Relaxed structures from a DFT study of these cases:
- a Ga dangling bond (backed by two As and one O) with added H near the interface of Al2O3 on cation-terminated In0.5Ga0.5As(001)
- a Ga dangling bond (backed by two As and one O) near the interface of Al2O3 on cation-terminated In0.5Ga0.5As(001)

They can include metastable forms and reference structures, such as a clean host or a free molecule. Learned potentials proposed many of the starting structures, and made any amorphous part.

A periodic cell (Al58As48Ga28H3In28O98, charge +1), relaxed in r2SCAN:
263
Lattice="11.849 0 0 0 11.7451 0 0.4268 0.5867 31.418" pbc="T T T"
In 0.478 0.106 0.037
In 6.555 5.623 0.001
Ga 9.117 3.125 0.086
O 7.897 10.592 0.122
Ga 2.673 3.298 0.22
In 11.459 6.597 0.256
In 6.154 0.06 0.439
Ga 2.925 9.15 0.841
Ga 8.996 9.273 0.834
As 4.403 4.741 1.501
As 7.674 1.803 1.649
As 10.288 4.705 1.642
As 7.562 7.46 1.738
As 1.702 1.653 1.812
As 1.566 7.458 1.83
As 10.572 10.774 1.878
As 4.45 10.604 1.978
In 5.949 3.269 3.045
In 0.07 3.21 3.094
Ga 9.046 0.361 3.212
Ga 3.136 6.077 3.172
Ga 8.929 6.068 3.216
Ga 3.028 0.307 3.35
In 6.028 8.959 3.265
In 0.103 9.11 3.307
As 1.709 4.632 4.617
As 7.666 10.53 4.616
As 4.5 1.745 4.654
As 10.336 1.839 4.703
As 7.567 4.621 4.66
As 4.348 7.605 4.729
As 10.328 7.565 4.675
As 1.708 10.543 4.789
Ga 3.02 3.109 6.042
In 6.075 0.24 6.119
In 0.109 6.1 6.115
In 6.078 6.206 6.089
Ga 8.991 9.075 6.123
In 11.911 0.313 6.152
Ga 8.952 3.227 6.171
Ga 3.076 9.116 6.231
As 4.641 4.417 7.377
As 7.648 1.703 7.635
As 1.687 1.76 7.629
As 10.327 4.696 7.621
As 1.642 7.642 7.632
As 7.614 7.65 7.632
As 4.445 10.59 7.647
As 10.329 10.555 7.606
H 3.709 5.245 8.276
Ga 3.052 0.299 9.1
Ga 9.002 0.259 9.108
In 11.912 3.221 9.086
Ga 8.989 6.179 9.084
In 6.024 9.125 9.11
In 11.887 9.121 9.118
In 6.096 3.134 9.163
Ga 2.758 6.475 9.435
As 10.351 1.74 10.586
As 4.397 1.766 10.589
As 1.616 4.703 10.621
As 7.628 4.729 10.565
As 10.335 7.612 10.594
As 1.661 10.587 10.558
As 7.622 10.567 10.592
As 4.462 7.666 10.655
Ga 3.051 3.26 12.045
Ga 8.994 3.254 12.025
Ga 2.993 9.12 12.034
In 6.052 0.333 12.053
In 11.935 0.283 12.098
In 6.059 6.144 12.127
Ga 8.959 9.069 12.051
In 11.898 6.183 12.156
As 4.403 10.554 13.397
As 7.634 1.845 13.504
As 1.651 1.854 13.499
As 4.413 4.684 13.525
As 10.316 10.51 13.513
As 10.342 4.654 13.585
As 7.656 7.619 13.597
As 1.663 7.684 13.575
Ga 3.072 0.318 14.773
Ga 8.995 0.321 14.904
In 5.99 9.168 14.926
In 5.977 3.216 15.042
Ga 3.049 6.16 14.964
In 11.933 3.243 15.143
Ga 9.013 6.097 15.098
In 11.8 9.026 15.102
As 1.612 10.736 16.217
As 4.504 1.493 16.35
As 7.466 10.8 16.317
As 4.501 7.591 16.398
As 10.373 1.598 16.513
As 7.648 4.57 16.549
As 1.773 4.742 16.506
As 10.382 7.461 16.705
Ga 2.905 9.088 17.417
Ga 8.763 9.144 17.509
Ga 3.078 2.936 17.638
In 6.421 6.471 17.813
In 0.435 0.501 18.041
Ga 8.889 2.841 18.023
O 1.527 8.038 18.148
In 6.095 0.416 18.306
In 0.513 6.216 18.337
O 7.38 8.196 18.392
O 1.626 2.149 18.58
O 7.868 1.514 18.931
O 4.353 3.354 18.94
H 9.658 3.737 19.026
O 2.824 10.053 19.091
O 8.76 10.195 19.126
O 3.38 6.041 19.508
O 4.342 0.724 19.595
Al 1.367 9.015 19.593
O 5.744 10.28 19.673
O 0.749 4.641 19.771
Al 4.593 4.859 19.79
O 6.084 5.852 19.795
Al 7.237 9.325 19.771
O 11.512 9.352 19.831
O 11.685 11.778 19.965
Al 1.171 2.971 20.075
Al 10.211 10.664 20.134
Al 4.056 10.811 20.151
O 11.815 6.973 20.469
Al 4.398 2.265 20.579
Al 8.04 1.489 20.755
O 11.485 2.518 20.813
O 6.299 2.216 20.897
O 2.289 8.336 20.943
Al 3.122 6.83 20.998
O 9.602 0.507 21.119
O 2.625 2.943 21.085
O 7.219 8.23 21.197
Al 0.486 5.528 21.259
Al 11.029 8.356 21.336
O 4.778 4.039 21.373
Al 6.226 6.731 21.367
O 9.613 9.558 21.413
O 8.591 3.112 21.501
Al 11.449 0.868 21.647
O 3.222 10.627 21.8
Al 10.32 3.3 21.942
Al 6.736 3.702 21.911
O 7.369 11.933 21.916
O 2.152 5.674 21.995
O 4.577 6.939 21.985
O 4.331 1.208 22.168
O 10.985 4.921 22.237
O 1.28 0.933 22.385
Al 3.097 4.089 22.436
O 6.953 5.451 22.36
O 9.924 7.404 22.466
Al 8.522 8.566 22.497
O 0.365 9.064 22.517
Al 2.184 9.257 22.47
Al 6.01 1.095 22.609
Al 9.005 11.5 22.809
Al 2.902 12.112 22.818
O 10.888 11.451 23.037
O 11.04 2.316 23.237
O 6.543 2.705 23.36
Al 10.302 6.043 23.493
O 1.633 3.753 23.603
O 2.91 8.103 23.632
O 4.189 4.751 23.697
O 8.577 9.973 23.673
Al 1.077 2.065 23.792
Al 3.838 6.562 23.806
O 7.635 7.694 23.829
Al 11.834 10.23 23.817
O 8.855 1.178 23.947
Al 7.288 5.998 24.05
O 1.82 10.338 24.067
O 8.974 5.183 24.238
O 6.191 0.464 24.373
O 2.827 1.289 24.357
O 11.784 6.367 24.434
Al 7.35 1.784 24.606
Al 1.213 5.113 24.726
O 5.321 6.811 24.725
Al 10.341 1.671 24.888
Al 8.203 8.94 25.096
Al 2.431 8.984 25.095
O 12.12 1.451 25.23
Al 5.07 4.628 25.236
O 6.828 4.778 25.248
O 11.047 9.551 25.233
O 2.662 5.944 25.252
O 6.382 9.541 25.39
O 9.501 7.56 25.549
Al 8.565 4.137 25.702
Al 11.433 7.769 25.701
O 10.264 3.35 25.771
Al 6.101 11.22 25.845
Al 3.721 1.449 25.88
Al 5.425 8.155 25.89
O 4.661 3.007 25.963
O 7.853 2.518 26.077
O 1.274 8.311 26.212
O 3.758 8.753 26.213
O 9.775 0.49 26.262
O 1.065 4.3 26.304
O 4.596 11.789 26.54
O 8.617 9.692 26.697
Al 10.31 10.499 26.694
Al 0.765 1.041 26.836
O 4.565 5.343 26.897
Al 2.651 5.097 27.015
Al 9.404 6.64 27.049
O 11.168 6.558 27.044
O 2.421 1.478 27.121
Al 11.446 3.659 27.078
O 6.6 7.463 27.077
O 12.12 11.168 27.057
O 6.97 12.041 27.199
O 8.757 5.026 27.253
Al 8.485 1.259 27.355
Al 2.626 8.086 27.59
Al 4.889 3.648 27.732
O 11.578 2.065 27.867
O 1.948 6.442 27.981
Al 7.655 8.822 28.031
Al 5.629 6.316 28.116
O 3.134 3.8 28.207
O 10.842 9.44 28.208
Al 5.437 12.09 28.346
Al 12.136 6.195 28.438
O 4.193 7.545 28.397
O 6.083 9.7 28.443
O 4.942 2.079 28.47
O 8.854 2.643 28.544
O 6.303 4.596 28.471
O 8.888 7.447 28.464
Al 12.229 10.408 28.614
Al 8.048 4.199 28.712
O 11.77 4.487 28.68
O 1.977 9.513 28.684
Al 3.109 1.942 28.751
O 9.253 12.024 28.803
O 3.734 11.89 29.146
Al 10.554 1.418 29.21
Al 5.213 8.55 29.422
Al 10.014 8.46 29.454
O 8.456 9.479 29.527
O 6.206 7.098 29.739
O 11.458 7.172 29.672
O 11.759 11.769 29.711
Al 3.041 10.46 29.753
Al 8.092 11.139 29.776
O 6.54 12.015 29.824
O 1.751 2.127 29.919
Al 0.657 3.526 30.007
O 8.349 4.734 30.43
O 10.912 2.668 30.568
O 4.191 9.36 30.575
H 4.164 3.255 30.687
O 1.501 4.642 31.065
O 10.481 8.798 31.179
O 2.15 10.764 31.242

A periodic cell (Al58As48Ga28H3In28O98, charge +1), relaxed in r2SCAN:
263
Lattice="11.849 0 0 0 11.7451 0 0.4268 0.5867 31.418" pbc="T T T"
In 0.474 0.121 0.042
In 6.546 5.632 0.005
Ga 9.113 3.139 0.093
O 7.893 10.604 0.121
Ga 2.667 3.327 0.216
In 11.455 6.606 0.26
In 6.151 0.072 0.44
Ga 8.995 9.286 0.832
Ga 2.928 9.182 0.853
As 4.394 4.758 1.499
As 7.663 1.82 1.652
As 10.274 4.723 1.654
As 7.552 7.48 1.728
As 1.695 1.686 1.806
As 1.566 7.479 1.824
As 10.563 10.796 1.872
As 4.443 10.648 1.997
In 5.933 3.284 3.049
In 0.067 3.232 3.102
Ga 9.038 0.379 3.211
Ga 3.13 6.1 3.173
Ga 8.9 6.091 3.222
In 6.023 8.978 3.261
In 0.098 9.131 3.293
Ga 3.028 0.38 3.366
As 1.711 4.649 4.619
As 7.653 10.556 4.615
As 4.482 1.819 4.707
As 10.325 1.858 4.703
As 7.528 4.647 4.665
As 4.358 7.615 4.719
As 10.31 7.594 4.658
As 1.703 10.584 4.756
In 6.057 0.266 6.115
In 11.907 0.326 6.139
Ga 3.059 3.238 6.136
Ga 8.919 3.247 6.147
In 0.114 6.145 6.078
In 6.002 6.157 6.145
Ga 8.977 9.094 6.114
Ga 3.055 9.137 6.175
As 1.703 1.761 7.618
As 7.603 1.752 7.636
As 4.406 4.693 7.628
As 10.318 4.714 7.571
As 7.602 7.647 7.604
As 1.657 7.674 7.572
As 4.443 10.58 7.629
As 10.321 10.572 7.599
In 11.85 3.166 9.01
Ga 3.083 6.264 8.973
Ga 3.035 0.266 9.079
Ga 8.973 0.279 9.083
In 6.027 3.251 9.098
Ga 8.984 6.183 9.05
In 6.013 9.096 9.101
In 11.9 9.103 9.072
As 1.433 4.976 10.298
As 7.65 4.714 10.545
As 1.668 10.549 10.541
As 4.455 1.717 10.552
As 10.343 1.724 10.582
As 4.425 7.591 10.564
As 10.321 7.628 10.565
As 7.627 10.549 10.562
H 2.403 4.104 11.112
Ga 8.997 3.242 12.014
In 6.075 6.161 12.046
Ga 3.017 9.052 11.969
Ga 8.955 9.065 12.029
In 11.934 0.235 12.053
In 6.091 0.285 12.05
In 11.873 6.232 12.147
Ga 3.332 2.924 12.329
As 4.405 10.509 13.364
As 7.648 1.827 13.501
As 4.474 4.69 13.538
As 10.321 10.489 13.505
As 1.618 1.772 13.552
As 10.362 4.642 13.564
As 7.657 7.6 13.578
As 1.689 7.662 13.565
Ga 3.089 11.981 14.796
Ga 9.005 0.3 14.899
In 6 9.149 14.91
Ga 3.044 6.131 14.972
In 6.02 3.194 15.07
Ga 9.024 6.084 15.077
In 11.812 9.001 15.086
In 11.928 3.252 15.164
As 1.613 10.694 16.237
As 4.511 1.471 16.346
As 7.468 10.785 16.31
As 4.514 7.567 16.388
As 10.382 1.577 16.51
As 1.779 4.726 16.523
As 7.68 4.565 16.559
As 10.385 7.449 16.694
Ga 2.918 9.051 17.427
Ga 8.768 9.136 17.504
Ga 3.086 2.913 17.642
In 6.432 6.46 17.816
In 0.442 0.488 18.046
Ga 8.906 2.82 18.028
O 1.533 8.015 18.157
In 6.101 0.404 18.31
In 0.496 6.209 18.343
O 7.388 8.188 18.391
O 1.63 2.137 18.584
O 7.873 1.503 18.931
O 4.36 3.344 18.938
H 9.682 3.714 19.028
O 2.837 10.031 19.091
O 8.767 10.19 19.119
O 3.388 6.033 19.506
O 4.343 0.716 19.594
Al 1.371 9.004 19.595
O 5.753 10.276 19.671
O 0.75 4.634 19.771
Al 4.598 4.849 19.79
O 6.09 5.842 19.795
Al 7.246 9.318 19.77
O 11.518 9.346 19.829
O 11.688 11.773 19.968
Al 1.174 2.964 20.078
Al 10.214 10.658 20.135
Al 4.062 10.802 20.152
O 11.809 6.963 20.468
Al 4.402 2.255 20.583
Al 8.041 1.483 20.758
O 11.486 2.513 20.813
O 6.301 2.209 20.894
O 2.287 8.325 20.946
Al 3.125 6.821 20.996
O 9.603 0.5 21.118
O 2.629 2.938 21.084
O 7.221 8.223 21.195
Al 0.487 5.52 21.261
Al 11.029 8.35 21.337
O 4.782 4.031 21.373
Al 6.228 6.725 21.368
O 9.613 9.548 21.406
O 8.593 3.107 21.499
Al 11.45 0.865 21.653
O 3.222 10.62 21.797
Al 10.321 3.296 21.943
Al 6.736 3.696 21.912
O 7.371 11.927 21.917
O 2.154 5.668 21.992
O 4.579 6.936 21.983
O 4.333 1.196 22.168
O 10.986 4.916 22.239
O 1.282 0.929 22.386
Al 3.098 4.084 22.438
O 6.955 5.445 22.359
O 9.925 7.398 22.467
Al 8.523 8.56 22.497
O 0.365 9.058 22.517
Al 2.184 9.251 22.47
Al 6.012 1.087 22.614
Al 9.005 11.497 22.812
Al 2.902 12.103 22.823
O 10.888 11.444 23.034
O 11.041 2.308 23.235
O 6.544 2.698 23.358
Al 10.303 6.04 23.495
O 1.633 3.751 23.602
O 2.911 8.101 23.633
O 4.19 4.75 23.696
O 8.578 9.968 23.67
Al 1.081 2.06 23.795
Al 3.836 6.56 23.807
O 7.632 7.691 23.827
Al 11.835 10.227 23.818
O 8.857 1.177 23.947
Al 7.291 5.994 24.05
O 1.823 10.337 24.063
O 8.974 5.179 24.237
O 6.194 0.46 24.375
O 2.829 1.29 24.357
O 11.785 6.365 24.434
Al 7.351 1.781 24.608
Al 1.212 5.111 24.727
O 5.318 6.808 24.726
Al 10.341 1.672 24.892
Al 8.201 8.939 25.096
Al 2.432 8.984 25.097
O 12.12 1.449 25.23
Al 5.068 4.638 25.24
O 6.827 4.779 25.249
O 2.662 5.942 25.25
O 11.047 9.552 25.234
O 6.38 9.541 25.387
O 9.499 7.559 25.547
Al 8.564 4.138 25.704
Al 11.432 7.77 25.702
O 10.264 3.353 25.769
Al 6.099 11.219 25.85
Al 3.72 1.456 25.884
Al 5.424 8.155 25.89
O 4.658 3.016 25.964
O 7.854 2.519 26.076
O 1.273 8.314 26.211
O 3.757 8.753 26.215
O 9.773 0.492 26.263
O 1.063 4.301 26.305
O 4.594 11.794 26.539
O 8.615 9.694 26.695
Al 10.309 10.501 26.697
Al 0.763 1.045 26.84
O 4.562 5.352 26.901
Al 2.648 5.102 27.018
O 11.166 6.563 27.045
O 2.418 1.486 27.122
Al 11.443 3.663 27.08
Al 9.402 6.644 27.051
O 6.597 7.466 27.078
O 12.119 11.17 27.059
O 6.968 12.045 27.199
O 8.757 5.03 27.253
Al 8.483 1.263 27.359
Al 2.624 8.092 27.596
Al 4.887 3.656 27.735
O 11.572 2.068 27.866
O 1.944 6.448 27.981
Al 7.651 8.826 28.033
Al 5.625 6.325 28.123
O 3.132 3.806 28.207
O 10.84 9.446 28.209
Al 5.433 12.096 28.348
Al 12.133 6.201 28.442
O 4.188 7.554 28.406
O 6.077 9.706 28.439
O 4.939 2.085 28.469
O 8.848 2.65 28.544
O 6.3 4.604 28.473
O 8.885 7.453 28.463
Al 12.226 10.415 28.619
Al 8.046 4.206 28.716
O 11.764 4.492 28.678
O 1.975 9.52 28.689
Al 3.105 1.951 28.753
O 9.251 12.031 28.804
O 3.729 11.899 29.145
Al 10.553 1.424 29.214
Al 5.21 8.562 29.428
Al 10.011 8.467 29.456
O 8.451 9.486 29.526
O 6.206 7.11 29.74
O 11.451 7.177 29.675
O 11.757 11.778 29.713
Al 3.038 10.47 29.758
Al 8.088 11.147 29.777
O 6.535 12.022 29.824
O 1.744 2.139 29.918
Al 0.65 3.538 30.009
O 8.346 4.744 30.431
O 10.907 2.679 30.569
O 4.194 9.379 30.584
H 4.151 3.278 30.679
O 1.492 4.665 31.054
O 10.482 8.812 31.177
O 2.149 10.782 31.245

A periodic cell (Al58As48Ga28H3In28O98, charge +1), relaxed in r2SCAN:
263
Lattice="11.849 0 0 0 11.7451 0 0.4268 0.5867 31.418" pbc="T T T"
In 0.476 0.111 0.041
In 6.55 5.624 0.004
Ga 9.12 3.134 0.093
O 7.893 10.597 0.124
Ga 2.678 3.302 0.217
In 11.455 6.607 0.261
In 6.151 0.068 0.441
Ga 8.996 9.28 0.834
Ga 2.929 9.168 0.852
As 4.405 4.74 1.504
As 7.672 1.811 1.651
As 10.286 4.715 1.656
As 7.562 7.466 1.734
As 1.71 1.659 1.81
As 1.57 7.465 1.828
As 10.569 10.781 1.878
As 4.448 10.632 1.995
In 0.096 3.228 3.09
In 5.955 3.277 3.055
Ga 9.041 0.368 3.21
Ga 3.135 6.078 3.174
Ga 8.916 6.081 3.23
In 6.032 8.969 3.257
In 0.105 9.117 3.303
Ga 3.029 0.342 3.379
As 1.725 4.635 4.635
As 7.66 10.542 4.621
As 4.49 1.801 4.695
As 10.358 1.843 4.681
As 7.551 4.634 4.682
As 4.357 7.608 4.71
As 10.325 7.577 4.672
As 1.713 10.544 4.787
In 6.03 0.232 6.104
In 11.916 0.313 6.142
Ga 3.073 3.197 6.138
Ga 8.992 3.241 6.135
In 0.127 6.13 6.104
In 6.012 6.174 6.128
Ga 8.986 9.081 6.121
Ga 3.05 9.076 6.219
As 7.681 1.675 7.577
As 1.686 1.762 7.624
As 4.407 4.699 7.62
As 10.353 4.697 7.614
As 1.687 7.587 7.644
As 7.612 7.639 7.616
As 10.343 10.548 7.603
As 4.435 10.554 7.64
In 6.367 3.491 8.827
Ga 2.961 0.203 9.055
Ga 9.025 0.253 9.113
In 11.932 3.222 9.102
Ga 3.06 6.152 9.123
Ga 9.026 6.205 9.069
In 6.015 9.084 9.114
In 11.909 9.061 9.077
H 4.722 2.634 9.719
As 10.362 1.733 10.583
As 1.659 4.72 10.571
As 7.69 4.776 10.618
As 4.425 7.599 10.58
As 10.352 7.614 10.594
As 1.622 10.532 10.561
As 7.636 10.544 10.56
As 4.202 1.602 10.723
Ga 9.035 3.238 12.038
Ga 3.005 9.059 11.982
Ga 8.96 9.055 12.047
In 6.136 0.316 12.054
In 11.923 0.257 12.098
Ga 2.929 3.272 12.095
In 6.017 6.174 12.106
In 11.946 6.171 12.108
As 4.399 10.555 13.338
As 1.602 1.827 13.544
As 7.647 1.862 13.518
As 4.401 4.667 13.51
As 10.304 10.496 13.518
As 10.367 4.672 13.572
As 7.643 7.61 13.587
As 1.671 7.676 13.567
Ga 3.075 0.296 14.765
Ga 8.994 0.313 14.913
In 5.98 9.179 14.9
In 5.96 3.219 15.045
Ga 3.051 6.152 14.956
Ga 9.012 6.095 15.085
In 11.803 9.011 15.093
In 11.907 3.249 15.17
As 1.611 10.723 16.212
As 4.5 1.481 16.345
As 7.456 10.793 16.314
As 4.503 7.594 16.383
As 10.362 1.591 16.527
As 7.645 4.568 16.541
As 1.775 4.739 16.507
As 10.379 7.455 16.699
Ga 2.905 9.08 17.416
Ga 8.761 9.14 17.504
Ga 3.076 2.928 17.636
In 6.418 6.472 17.806
In 0.439 0.494 18.04
Ga 8.877 2.839 18.026
O 1.527 8.033 18.148
In 6.091 0.41 18.307
In 0.514 6.212 18.337
O 7.38 8.193 18.391
O 1.625 2.144 18.581
O 7.86 1.509 18.933
O 4.353 3.35 18.937
H 9.643 3.741 19.026
O 2.824 10.049 19.089
O 8.76 10.194 19.12
O 3.38 6.038 19.505
O 4.339 0.722 19.595
Al 1.367 9.011 19.592
O 5.744 10.278 19.672
O 0.748 4.637 19.771
Al 4.592 4.856 19.786
O 6.082 5.851 19.789
Al 7.238 9.322 19.769
O 11.512 9.35 19.829
O 11.684 11.776 19.964
Al 1.17 2.968 20.076
Al 10.21 10.661 20.132
Al 4.055 10.808 20.151
O 11.814 6.97 20.468
Al 4.397 2.262 20.58
Al 8.037 1.486 20.757
O 11.483 2.516 20.813
O 6.297 2.214 20.898
O 2.288 8.334 20.943
Al 3.122 6.827 20.996
O 9.6 0.504 21.117
O 2.624 2.941 21.084
O 7.218 8.227 21.195
Al 0.485 5.525 21.259
Al 11.028 8.354 21.334
O 4.777 4.038 21.37
Al 6.225 6.729 21.363
O 9.611 9.554 21.408
O 8.59 3.109 21.501
Al 11.448 0.866 21.647
O 3.22 10.626 21.799
Al 10.319 3.299 21.943
Al 6.735 3.7 21.911
O 7.368 11.931 21.918
O 2.152 5.673 21.993
O 4.577 6.939 21.983
O 4.329 1.205 22.168
O 10.985 4.92 22.236
O 1.279 0.932 22.385
Al 3.096 4.088 22.435
O 6.953 5.45 22.357
O 9.924 7.402 22.466
Al 8.521 8.563 22.496
O 0.364 9.062 22.516
Al 2.183 9.255 22.469
Al 6.009 1.094 22.611
Al 9.003 11.5 22.81
Al 2.9 12.11 22.82
O 10.886 11.449 23.034
O 11.039 2.314 23.238
O 6.542 2.704 23.36
Al 10.303 6.042 23.493
O 1.632 3.753 23.603
O 2.909 8.103 23.632
O 4.189 4.752 23.695
O 8.577 9.971 23.671
Al 1.077 2.064 23.793
Al 3.836 6.562 23.805
O 7.633 7.693 23.828
Al 11.832 10.229 23.817
O 8.855 1.178 23.948
Al 7.29 5.996 24.048
O 1.819 10.337 24.066
O 8.974 5.181 24.237
O 6.191 0.464 24.375
O 2.826 1.29 24.357
O 11.784 6.366 24.435
Al 7.349 1.784 24.608
Al 1.213 5.112 24.727
O 5.318 6.809 24.726
Al 10.34 1.673 24.891
Al 8.202 8.94 25.096
Al 2.43 8.984 25.096
O 12.119 1.451 25.23
Al 5.068 4.636 25.238
O 6.827 4.78 25.248
O 11.047 9.552 25.234
O 2.662 5.943 25.252
O 6.38 9.541 25.39
O 9.499 7.56 25.549
Al 8.564 4.138 25.704
Al 11.432 7.769 25.702
O 10.263 3.352 25.772
Al 6.099 11.22 25.847
Al 3.72 1.454 25.882
Al 5.424 8.155 25.89
O 4.658 3.014 25.964
O 7.852 2.519 26.078
O 1.273 8.313 26.213
O 3.757 8.753 26.215
O 9.774 0.492 26.264
O 1.064 4.301 26.306
O 4.594 11.792 26.54
O 8.616 9.693 26.696
Al 10.31 10.5 26.696
Al 0.764 1.043 26.838
O 4.564 5.349 26.902
Al 2.65 5.1 27.018
O 11.167 6.561 27.046
O 2.42 1.482 27.122
Al 11.445 3.661 27.081
Al 9.403 6.642 27.051
O 6.597 7.466 27.08
O 12.12 11.169 27.059
O 6.969 12.042 27.199
O 8.756 5.028 27.254
Al 8.484 1.261 27.358
Al 2.625 8.089 27.594
Al 4.889 3.653 27.734
O 11.577 2.067 27.868
O 1.946 6.445 27.982
Al 7.652 8.825 28.032
Al 5.626 6.321 28.122
O 3.134 3.803 28.209
O 10.842 9.443 28.209
Al 5.436 12.092 28.347
Al 12.134 6.199 28.442
O 4.191 7.552 28.405
O 6.08 9.705 28.444
O 4.941 2.081 28.468
O 8.853 2.647 28.545
O 6.302 4.6 28.474
O 8.886 7.451 28.464
Al 12.228 10.412 28.617
Al 8.048 4.203 28.715
O 11.77 4.489 28.682
O 1.976 9.517 28.689
Al 3.108 1.945 28.752
O 9.252 12.028 28.806
O 3.732 11.893 29.147
Al 10.553 1.422 29.212
Al 5.213 8.557 29.428
Al 10.012 8.464 29.455
O 8.454 9.483 29.527
O 6.206 7.104 29.743
O 11.453 7.173 29.676
O 11.757 11.774 29.714
Al 3.04 10.465 29.759
Al 8.09 11.144 29.779
O 6.538 12.02 29.826
O 1.75 2.13 29.92
Al 0.657 3.53 30.009
O 8.35 4.739 30.433
O 10.912 2.674 30.57
O 4.196 9.371 30.585
H 4.165 3.26 30.679
O 1.503 4.645 31.066
O 10.483 8.809 31.177
O 2.151 10.772 31.247
